Relaxed crystal structures

MgScN (P4/nmm), relaxed in r2SCAN:
{"group": "P4/nmm", "origin": 2, "cell": {"a": 3.18, "c": 8.691}, "sites": [["Mg", "2c", 0.25, 0.25, 0.1206], ["Sc", "2c", 0.25, 0.25, 0.6237], ["N", "2c", 0.25, 0.25, 0.3719]]}

MgScN (P3m1), relaxed in r2SCAN:
{"group": "P3m1", "cell": {"a": 3.202, "c": 10.353}, "sites": [["Sc", "1a", 0, 0, 0], ["N", "1c", "2/3", "1/3", 0.1072], ["Sc", "1b", "1/3", "2/3", 0.2481], ["N", "1a", 0, 0, 0.3598], ["Mg", "1c", "2/3", "1/3", 0.4761], ["Mg", "1b", "1/3", "2/3", 0.7395]]}

MgScN (P4/nmm), relaxed in r2SCAN:
{"group": "P4/nmm", "origin": 2, "cell": {"a": 3.424, "c": 7.655}, "sites": [["Mg", "2a", 0.75, 0.25, 0], ["Sc", "2c", 0.25, 0.25, 0.6328], ["N", "2c", 0.25, 0.25, 0.3622]]}

MgScN (R-3m), relaxed in r2SCAN:
{"group": "R-3m", "cell": {"a": 3.391, "c": 25.825}, "sites": [["Sc", "6c", 0, 0, 0.1167], ["N", "6c", 0, 0, 0.3899], ["Mg", "6c", 0, 0, 0.2984]]}

MgScN (P4/nmm), relaxed in r2SCAN:
{"group": "P4/nmm", "origin": 2, "cell": {"a": 3.181, "c": 116.454}, "sites": [["Mg", "2c", 0.25, 0.25, 0.0097], ["Mg", "2c", 0.25, 0.25, 0.971], ["Mg", "2c", 0.25, 0.25, 0.0484], ["Mg", "2c", 0.25, 0.25, 0.9323], ["Mg", "2c", 0.25, 0.25, 0.0871], ["Mg", "2c", 0.25, 0.25, 0.8936], ["Mg", "2c", 0.25, 0.25, 0.1258], ["Mg", "2c", 0.25, 0.25, 0.8548], ["Mg", "2c", 0.25, 0.25, 0.1645], ["Mg", "2c", 0.25, 0.25, 0.8162], ["Mg", "2c", 0.25, 0.25, 0.2029], ["Mg", "2c", 0.25, 0.25, 0.7782], ["Mg", "2c", 0.25, 0.25, 0.24], ["N", "2c", 0.25, 0.25, 0.2583], ["Sc", "2c", 0.25, 0.25, 0.7406], ["Sc", "2c", 0.25, 0.25, 0.2783], ["N", "2c", 0.25, 0.25, 0.7223], ["N", "2c", 0.25, 0.25, 0.2971], ["Sc", "2c", 0.25, 0.25, 0.7025], ["Sc", "2c", 0.25, 0.25, 0.3168], ["N", "2c", 0.25, 0.25, 0.6836], ["N", "2c", 0.25, 0.25, 0.3358], ["Sc", "2c", 0.25, 0.25, 0.664], ["Sc", "2c", 0.25, 0.25, 0.3553], ["N", "2c", 0.25, 0.25, 0.6449], ["N", "2c", 0.25, 0.25, 0.3744], ["Sc", "2c", 0.25, 0.25, 0.6254], ["Sc", "2c", 0.25, 0.25, 0.3939], ["N", "2c", 0.25, 0.25, 0.6062], ["N", "2c", 0.25, 0.25, 0.4131], ["Sc", "2c", 0.25, 0.25, 0.5868], ["Sc", "2c", 0.25, 0.25, 0.4325], ["N", "2c", 0.25, 0.25, 0.5676], ["N", "2c", 0.25, 0.25, 0.4517], ["Sc", "2c", 0.25, 0.25, 0.5483], ["Sc", "2c", 0.25, 0.25, 0.471], ["N", "2c", 0.25, 0.25, 0.529], ["N", "2c", 0.25, 0.25, 0.4903], ["Sc", "2c", 0.25, 0.25, 0.5097]]}

MgScN (P3m1), relaxed in r2SCAN:
{"group": "P3m1", "cell": {"a": 3.184, "c": 134.343}, "sites": [["Sc", "1a", 0, 0, 0], ["N", "1c", "2/3", "1/3", 0.0084], ["Sc", "1b", "1/3", "2/3", 0.0191], ["N", "1a", 0, 0, 0.028], ["Sc", "1c", "2/3", "1/3", 0.0382], ["N", "1b", "1/3", "2/3", 0.0474], ["Sc", "1a", 0, 0, 0.0574], ["N", "1c", "2/3", "1/3", 0.0668], ["Sc", "1b", "1/3", "2/3", 0.0767], ["N", "1a", 0, 0, 0.0862], ["Sc", "1c", "2/3", "1/3", 0.096], ["N", "1b", "1/3", "2/3", 0.1055], ["Sc", "1a", 0, 0, 0.1153], ["N", "1c", "2/3", "1/3", 0.1248], ["Sc", "1b", "1/3", "2/3", 0.1346], ["N", "1a", 0, 0, 0.1442], ["Sc", "1c", "2/3", "1/3", 0.1539], ["N", "1b", "1/3", "2/3", 0.1635], ["Sc", "1a", 0, 0, 0.1732], ["N", "1c", "2/3", "1/3", 0.1828], ["Sc", "1b", "1/3", "2/3", 0.1925], ["N", "1a", 0, 0, 0.2021], ["Sc", "1c", "2/3", "1/3", 0.2118], ["N", "1b", "1/3", "2/3", 0.2215], ["Sc", "1a", 0, 0, 0.2312], ["N", "1c", "2/3", "1/3", 0.2408], ["Sc", "1b", "1/3", "2/3", 0.2505], ["N", "1a", 0, 0, 0.2601], ["Sc", "1c", "2/3", "1/3", 0.2698], ["N", "1b", "1/3", "2/3", 0.2794], ["Sc", "1a", 0, 0, 0.2891], ["N", "1c", "2/3", "1/3", 0.2988], ["Sc", "1b", "1/3", "2/3", 0.3084], ["N", "1a", 0, 0, 0.3181], ["Sc", "1c", "2/3", "1/3", 0.3278], ["N", "1b", "1/3", "2/3", 0.3374], ["Sc", "1a", 0, 0, 0.3471], ["N", "1c", "2/3", "1/3", 0.3567], ["Sc", "1b", "1/3", "2/3", 0.3664], ["N", "1a", 0, 0, 0.3761], ["Sc", "1c", "2/3", "1/3", 0.3857], ["N", "1b", "1/3", "2/3", 0.3954], ["Sc", "1a", 0, 0, 0.405], ["N", "1c", "2/3", "1/3", 0.4147], ["Sc", "1b", "1/3", "2/3", 0.4244], ["N", "1a", 0, 0, 0.434], ["Sc", "1c", "2/3", "1/3", 0.4437], ["N", "1b", "1/3", "2/3", 0.4534], ["Sc", "1a", 0, 0, 0.463], ["N", "1c", "2/3", "1/3", 0.4727], ["Sc", "1b", "1/3", "2/3", 0.4823], ["N", "1a", 0, 0, 0.492], ["Mg", "1c", "2/3", "1/3", 0.4996], ["Mg", "1b", "1/3", "2/3", 0.5207], ["Mg", "1c", "2/3", "1/3", 0.5399], ["Mg", "1b", "1/3", "2/3", 0.559], ["Mg", "1c", "2/3", "1/3", 0.5781], ["Mg", "1b", "1/3", "2/3", 0.5972], ["Mg", "1c", "2/3", "1/3", 0.6164], ["Mg", "1b", "1/3", "2/3", 0.6355], ["Mg", "1c", "2/3", "1/3", 0.6547], ["Mg", "1b", "1/3", "2/3", 0.6739], ["Mg", "1c", "2/3", "1/3", 0.693], ["Mg", "1b", "1/3", "2/3", 0.7122], ["Mg", "1c", "2/3", "1/3", 0.7313], ["Mg", "1b", "1/3", "2/3", 0.7504], ["Mg", "1c", "2/3", "1/3", 0.7696], ["Mg", "1b", "1/3", "2/3", 0.7887], ["Mg", "1c", "2/3", "1/3", 0.8078], ["Mg", "1b", "1/3", "2/3", 0.827], ["Mg", "1c", "2/3", "1/3", 0.8461], ["Mg", "1b", "1/3", "2/3", 0.8653], ["Mg", "1c", "2/3", "1/3", 0.8845], ["Mg", "1b", "1/3", "2/3", 0.9036], ["Mg", "1c", "2/3", "1/3", 0.9227], ["Mg", "1b", "1/3", "2/3", 0.9418], ["Mg", "1c", "2/3", "1/3", 0.9608], ["Mg", "1b", "1/3", "2/3", 0.98]]}

MgScN (P3m1), relaxed in r2SCAN:
{"group": "P3m1", "cell": {"a": 3.299, "c": 10.723}, "sites": [["Sc", "1a", 0, 0, 0], ["N", "1c", "2/3", "1/3", 0.0825], ["Sc", "1b", "1/3", "2/3", 0.2428], ["N", "1a", 0, 0, 0.3191], ["Mg", "1a", 0, 0, 0.5023], ["Mg", "1b", "1/3", "2/3", 0.7377]]}

MgScN (P42/mmc), relaxed in r2SCAN:
{"group": "P4_2/mmc", "cell": {"a": 6.361, "c": 4.469}, "sites": [["Sc", "4j", 0.2361, 0, 0], ["N", "4l", 0.244, 0, 0.5], ["Mg", "4m", 0.2395, 0.5, 0]]}

MgScN (P4/nmm), relaxed in r2SCAN:
{"group": "P4/nmm", "origin": 2, "cell": {"a": 3.183, "c": 71.322}, "sites": [["Mg", "2c", 0.25, 0.25, 0.0158], ["Mg", "2c", 0.25, 0.25, 0.0787], ["Mg", "2c", 0.25, 0.25, 0.1417], ["Mg", "2c", 0.25, 0.25, 0.2037], ["Mg", "2c", 0.25, 0.25, 0.7667], ["Mg", "2c", 0.25, 0.25, 0.8272], ["Mg", "2c", 0.25, 0.25, 0.8897], ["Mg", "2c", 0.25, 0.25, 0.9527], ["Sc", "2c", 0.25, 0.25, 0.2649], ["Sc", "2c", 0.25, 0.25, 0.3271], ["Sc", "2c", 0.25, 0.25, 0.3899], ["Sc", "2c", 0.25, 0.25, 0.4528], ["Sc", "2c", 0.25, 0.25, 0.5157], ["Sc", "2c", 0.25, 0.25, 0.5787], ["Sc", "2c", 0.25, 0.25, 0.6415], ["Sc", "2c", 0.25, 0.25, 0.7043], ["N", "2c", 0.25, 0.25, 0.2947], ["N", "2c", 0.25, 0.25, 0.358], ["N", "2c", 0.25, 0.25, 0.4211], ["N", "2c", 0.25, 0.25, 0.4842], ["N", "2c", 0.25, 0.25, 0.5473], ["N", "2c", 0.25, 0.25, 0.6104], ["N", "2c", 0.25, 0.25, 0.6736], ["N", "2c", 0.25, 0.25, 0.7368]]}

MgScN (P4/nmm), relaxed in r2SCAN+rVV10:
{"group": "P4/nmm", "origin": 2, "cell": {"a": 3.175, "c": 8.666}, "sites": [["Mg", "2c", 0.25, 0.25, 0.1203], ["Sc", "2c", 0.25, 0.25, 0.624], ["N", "2c", 0.25, 0.25, 0.3717]]}
